Relaxed structures: Pm-3m CsCl(110) on P-421m BaS3(100)

6 cells of CsCl(110) on 5 of BaS3(100), with [1-11] along [010]; the film is strained by +3.8% and −3.1% in the plane and −0.2% along its normal. The learned potential PET-MAD placed the film on the substrate, for up to three pairs of terminations. DFT then relaxed up to 6 Å on each side of the interface, with the rest of the substrate held and the rest of the film rigid, and the same atoms of each slab alone.

The interface (30 Ba, 42 Cl, 42 Cs and 90 S atoms), relaxed in r2SCAN+rVV10:
204
Lattice="0 6.8689 0 -20.819 0 0 0 0 53.76" pbc="T T F"
S -18.683 1.434 6.852
S -14.52 1.434 6.852
S -10.356 1.434 6.852
S -6.192 1.434 6.852
S -2.028 1.434 6.852
S -17.564 0.137 7.988
S -13.4 0.137 7.988
S -9.236 0.137 7.988
S -5.072 0.137 7.988
S -0.909 0.137 7.988
Ba -16.675 3.363 8.322
Ba -12.511 3.363 8.322
Ba -8.347 3.363 8.322
Ba -4.184 3.363 8.322
Ba -0.02 3.363 8.322
S -18.682 5.71 9.238
S -14.518 5.71 9.238
S -10.354 5.71 9.238
S -6.19 5.71 9.238
S -2.027 5.71 9.238
S -18.831 2.168 10.394
S -14.668 2.168 10.394
S -10.504 2.168 10.394
S -6.34 2.168 10.394
S -2.176 2.168 10.394
S -19.963 3.409 11.621
S -15.799 3.409 11.621
S -11.635 3.409 11.621
S -7.471 3.409 11.621
S -3.308 3.409 11.621
Ba -16.683 6.821 11.553
Ba -12.519 6.821 11.553
Ba -8.355 6.821 11.553
Ba -4.191 6.821 11.553
Ba -0.027 6.821 11.553
S -18.833 4.665 12.813
S -14.669 4.665 12.813
S -10.505 4.665 12.813
S -6.341 4.665 12.813
S -2.177 4.665 12.813
S -18.642 1.231 13.786
S -14.478 1.231 13.786
S -10.314 1.231 13.786
S -6.15 1.231 13.786
S -1.987 1.231 13.786
S -17.519 0 15.017
S -13.355 0 15.017
S -9.191 0 15.017
S -5.028 0 15.017
S -0.864 0 15.017
Ba -16.655 3.434 15.017
Ba -12.491 3.434 15.017
Ba -8.328 3.434 15.017
Ba -4.164 3.434 15.017
Ba 0 3.434 15.017
S -18.642 5.638 16.248
S -14.478 5.638 16.248
S -10.314 5.638 16.248
S -6.15 5.638 16.248
S -1.987 5.638 16.248
S -18.833 2.204 17.221
S -14.669 2.204 17.221
S -10.505 2.204 17.221
S -6.341 2.204 17.221
S -2.177 2.204 17.221
Ba -16.655 0 18.451
Ba -12.491 0 18.451
Ba -8.328 0 18.451
Ba -4.164 0 18.451
Ba 0 0 18.451
S -19.955 3.434 18.451
S -15.791 3.434 18.451
S -11.628 3.434 18.451
S -7.464 3.434 18.451
S -3.3 3.434 18.451
S -18.833 4.665 19.682
S -14.669 4.665 19.682
S -10.505 4.665 19.682
S -6.341 4.665 19.682
S -2.177 4.665 19.682
S -18.642 1.231 20.655
S -14.478 1.231 20.655
S -10.314 1.231 20.655
S -6.15 1.231 20.655
S -1.987 1.231 20.655
S -9.202 6.827 21.842
S -17.487 0.022 21.885
S -4.987 0.013 21.855
Ba -20.798 3.4 21.93
Ba -12.494 3.412 21.916
Ba -8.306 3.419 21.897
Ba -4.142 3.392 21.919
S -0.89 6.821 21.862
S -13.356 6.862 21.89
Ba -16.629 3.408 21.953
S -18.582 5.645 23.138
S -14.481 5.645 23.147
S -10.344 5.612 23.078
S -6.093 5.636 23.091
S -2.042 5.602 23.095
S -10.507 2.199 24.124
S -6.305 2.263 24.094
S -14.613 2.216 24.201
S -2.143 2.206 24.202
S -18.837 2.28 24.263
Ba -8.287 0.01 25.029
Ba -0.008 6.748 25.089
S -7.539 3.48 25.277
Ba -12.454 6.798 25.328
Ba -16.603 0.021 25.403
Ba -4.25 0.011 25.363
S -15.726 3.511 25.415
S -11.532 3.541 25.37
S -3.308 3.507 25.378
S -19.961 3.54 25.522
S -6.486 4.82 26.44
S -10.294 4.757 26.48
S -14.549 4.737 26.591
S -2.232 4.75 26.63
S -18.811 4.882 26.606
Cl -5.507 0.81 28.12
Cl -12.451 0.04 28.471
Cl -16.583 0.467 28.479
Cs -12.247 3.334 28.921
Cs -2.15 2.322 29.187
Cs -16.566 3.829 29.178
Cs -9.005 6.73 29.396
Cs -5.484 4.329 29.522
Cs -19.67 6.429 29.685
Cl -19.726 2.947 29.781
Cl -8.917 3.285 29.787
Cl -2.166 5.766 29.786
Cs -14.233 6.787 31.678
Cl -14.205 3.329 31.968
Cl -17.644 5.477 32.334
Cl -10.771 0.825 32.379
Cl -3.88 3.134 32.353
Cl -7.221 5.584 32.367
Cs -17.804 2.034 32.489
Cs -7.313 2.102 32.493
Cs -10.742 4.278 32.528
Cs -0.458 4.282 32.484
Cs -3.783 6.628 32.51
Cl -0.377 0.864 32.58
Cl -15.974 0.899 35.3
Cl -5.564 0.899 35.3
Cs -12.504 2.043 35.3
Cs -2.094 2.043 35.3
Cl -19.444 3.188 35.3
Cl -9.034 3.188 35.3
Cs -15.974 4.333 35.3
Cs -5.564 4.333 35.3
Cl -12.504 5.478 35.3
Cl -2.094 5.478 35.3
Cs -19.444 6.623 35.3
Cs -9.034 6.623 35.3
Cl -10.769 0.899 38.189
Cl -0.359 0.899 38.189
Cs -17.709 2.043 38.189
Cs -7.299 2.043 38.189
Cl -14.239 3.188 38.189
Cl -3.829 3.188 38.189
Cs -10.769 4.333 38.189
Cs -0.359 4.333 38.189
Cl -17.709 5.478 38.189
Cl -7.299 5.478 38.189
Cs -14.239 6.623 38.189
Cs -3.829 6.623 38.189
Cl -15.974 0.899 41.078
Cl -5.564 0.899 41.078
Cs -12.504 2.043 41.078
Cs -2.094 2.043 41.078
Cl -19.444 3.188 41.078
Cl -9.034 3.188 41.078
Cs -15.974 4.333 41.078
Cs -5.564 4.333 41.078
Cl -12.504 5.478 41.078
Cl -2.094 5.478 41.078
Cs -19.444 6.623 41.078
Cs -9.034 6.623 41.078
Cl -10.77 0.904 44.002
Cl -0.36 0.904 44.002
Cs -17.698 2.05 43.983
Cs -7.288 2.05 43.983
Cl -14.24 3.193 44.002
Cl -3.83 3.193 44.002
Cs -10.758 4.34 43.983
Cs -0.349 4.34 43.983
Cl -17.71 5.483 44.002
Cl -7.3 5.483 44.002
Cs -14.228 6.63 43.983
Cs -3.819 6.63 43.983
Cl -15.973 0.896 46.849
Cl -5.563 0.896 46.849
Cl -19.443 3.186 46.849
Cl -9.033 3.186 46.849
Cl -12.503 5.476 46.849
Cl -2.094 5.476 46.849
Cs -12.499 2.043 46.869
Cs -2.089 2.043 46.869
Cs -15.968 4.333 46.869
Cs -5.559 4.333 46.869
Cs -19.438 6.622 46.869
Cs -9.029 6.622 46.869

The strained slab of Pm-3m CsCl(110) alone (42 Cl and 42 Cs atoms), relaxed in r2SCAN+rVV10:
84
Lattice="0 6.8689 0 -20.819 0 0 0 0 30.72" pbc="T T F"
Cl -15.973 0.897 6.693
Cl -5.559 0.901 6.697
Cs -12.493 2.045 6.674
Cs -2.083 2.043 6.684
Cl -19.442 3.191 6.704
Cl -9.039 3.182 6.691
Cs -15.973 4.334 6.676
Cs -5.549 4.33 6.674
Cl -12.503 5.481 6.692
Cl -2.091 5.478 6.696
Cs -19.438 6.625 6.68
Cs -9.024 6.621 6.67
Cl -14.233 3.189 9.546
Cl -7.293 5.471 9.547
Cl -10.76 0.885 9.554
Cl -0.354 0.898 9.553
Cs -17.697 2.046 9.566
Cs -7.295 2.038 9.565
Cl -3.827 3.187 9.553
Cs -10.763 4.328 9.559
Cs -0.352 4.333 9.572
Cl -17.706 5.481 9.554
Cs -14.229 6.624 9.562
Cs -3.832 6.617 9.564
Cl -15.97 0.898 12.482
Cl -5.561 0.898 12.482
Cs -12.5 2.043 12.482
Cs -2.091 2.043 12.482
Cl -19.44 3.187 12.482
Cl -9.03 3.187 12.482
Cs -15.97 4.332 12.482
Cs -5.561 4.332 12.482
Cl -12.5 5.477 12.482
Cl -2.091 5.477 12.482
Cs -19.44 6.622 12.482
Cs -9.03 6.622 12.482
Cl -10.765 0.898 15.371
Cl -0.356 0.898 15.371
Cs -17.705 2.043 15.371
Cs -7.296 2.043 15.371
Cl -14.235 3.187 15.371
Cl -3.826 3.187 15.371
Cs -10.765 4.332 15.371
Cs -0.356 4.332 15.371
Cl -17.705 5.477 15.371
Cl -7.296 5.477 15.371
Cs -14.235 6.622 15.371
Cs -3.826 6.622 15.371
Cl -15.97 0.898 18.259
Cl -5.561 0.898 18.259
Cs -12.5 2.043 18.259
Cs -2.091 2.043 18.259
Cl -19.44 3.187 18.259
Cl -9.03 3.187 18.259
Cs -15.97 4.332 18.259
Cs -5.561 4.332 18.259
Cl -12.5 5.477 18.259
Cl -2.091 5.477 18.259
Cs -19.44 6.622 18.259
Cs -9.03 6.622 18.259
Cl -10.766 0.903 21.183
Cl -0.357 0.903 21.183
Cs -17.694 2.05 21.165
Cs -7.285 2.05 21.165
Cl -14.236 3.193 21.183
Cl -3.827 3.193 21.183
Cs -10.755 4.339 21.165
Cs -0.345 4.339 21.165
Cl -17.706 5.482 21.183
Cl -7.296 5.482 21.183
Cs -14.224 6.629 21.165
Cs -3.815 6.629 21.165
Cl -15.969 0.896 24.03
Cl -5.56 0.896 24.03
Cl -19.439 3.185 24.03
Cl -9.03 3.185 24.03
Cl -12.5 5.475 24.03
Cl -2.09 5.475 24.03
Cs -12.495 2.042 24.05
Cs -2.085 2.042 24.05
Cs -15.965 4.332 24.05
Cs -5.555 4.332 24.05
Cs -19.434 6.622 24.05
Cs -9.025 6.622 24.05
